Relaxed structures from a DFT study of these cases:
- bulk tetragonal (P4mm) KNbO3; stress-free
- bulk fcc Pd; stress-free
- a shorted capacitor of tetragonal (P4mm) KNbO3 (001) between Pd(001) electrodes; 16 cation planes thick, ending in NbO2 below and KO above, fcc Pd strained to fit the film, abrupt single-domain model

They can include metastable forms, forms that only their symmetry keeps from distorting, and reference structures, such as a clean host or a free molecule. Many lattices were held, and may come from another functional. Learned potentials proposed many of the starting structures, and made any amorphous part.

A periodic stack of film and electrode (8 K, 8 Nb, 24 O and 10 Pd atoms), relaxed in r2SCAN+rVV10 with its third lattice vector free:
50
Lattice="3.9696 0 0 0 3.9696 0 0 1.9848 42.8457" pbc="T T T"
O 0 1.985 1.878
O 1.985 3.97 1.88
Nb 1.985 1.985 2.055
O 1.985 1.985 3.903
K 0 3.97 4.03
O 0 1.985 5.96
O 1.985 3.97 5.961
Nb 1.985 1.985 6.137
O 1.985 1.985 7.985
K 0 3.97 8.109
O 0 1.985 10.041
O 1.985 3.97 10.041
Nb 1.985 1.985 10.218
O 1.985 1.985 12.065
K 0 3.97 12.19
O 0 1.985 14.121
O 1.985 3.97 14.121
Nb 1.985 1.985 14.297
O 1.985 1.985 16.145
K 0 3.97 16.27
O 0 1.985 18.201
O 1.985 3.97 18.202
Nb 1.985 1.985 18.378
O 1.985 1.985 20.226
K 0 3.97 20.351
O 0 1.985 22.283
O 1.985 3.97 22.284
Nb 1.985 1.985 22.461
O 1.985 1.985 24.307
K 0 3.97 24.426
O 0 1.985 26.367
O 1.985 3.97 26.367
Nb 1.985 1.985 26.555
K 0 3.97 28.324
O 1.985 1.985 28.398
Pd 1.985 1.985 30.706
Pd 0 3.97 31.09
Pd 0 1.985 32.821
Pd 1.985 3.97 32.822
Pd 1.985 1.985 34.709
Pd 0 3.97 34.691
Pd 0 1.985 36.586
Pd 1.985 3.97 36.576
Pd 1.985 1.985 38.523
Pd 0 3.97 38.527
O 1.985 1.985 40.717
O 0 3.97 40.717
Nb 1.985 3.97 40.815
O 1.985 3.97 42.671
K 0 1.985 42.806

A periodic stack of film and electrode (8 K, 8 Nb, 24 O and 10 Pd atoms), relaxed in r2SCAN+rVV10 with its third lattice vector free:
50
Lattice="3.9696 0 0 0 3.9696 0 0 1.9848 42.8009" pbc="T T T"
O 1.985 1.985 0.06
K 0 3.97 0.141
Nb 1.985 1.985 1.904
O 0 1.985 2.089
O 1.985 3.97 2.09
K 0 3.97 4.029
O 1.985 1.985 4.144
Nb 1.985 1.985 5.991
O 0 1.985 6.167
O 1.985 3.97 6.166
K 0 3.97 8.098
O 1.985 1.985 8.22
Nb 1.985 1.985 10.068
O 0 1.985 10.244
O 1.985 3.97 10.243
K 0 3.97 12.173
O 1.985 1.985 12.297
Nb 1.985 1.985 14.145
O 0 1.985 14.319
O 1.985 3.97 14.319
K 0 3.97 16.248
O 1.985 1.985 16.372
Nb 1.985 1.985 18.22
O 0 1.985 18.395
O 1.985 3.97 18.394
K 0 3.97 20.325
O 1.985 1.985 20.447
Nb 1.985 1.985 22.296
O 0 1.985 22.471
O 1.985 3.97 22.471
K 0 3.97 24.401
O 1.985 1.985 24.526
Nb 1.985 1.985 26.374
O 0 1.985 26.548
O 1.985 3.97 26.548
K 0 3.97 28.466
O 1.985 1.985 28.6
Nb 1.985 1.985 30.456
O 0 1.985 30.551
O 1.985 3.97 30.551
Pd 0 1.985 32.741
Pd 1.985 3.97 32.744
Pd 1.985 1.985 34.692
Pd 0 3.97 34.684
Pd 0 1.985 36.581
Pd 1.985 3.97 36.563
Pd 1.985 1.985 38.451
Pd 0 3.97 38.452
Pd 0 1.985 40.182
Pd 1.985 3.97 40.564
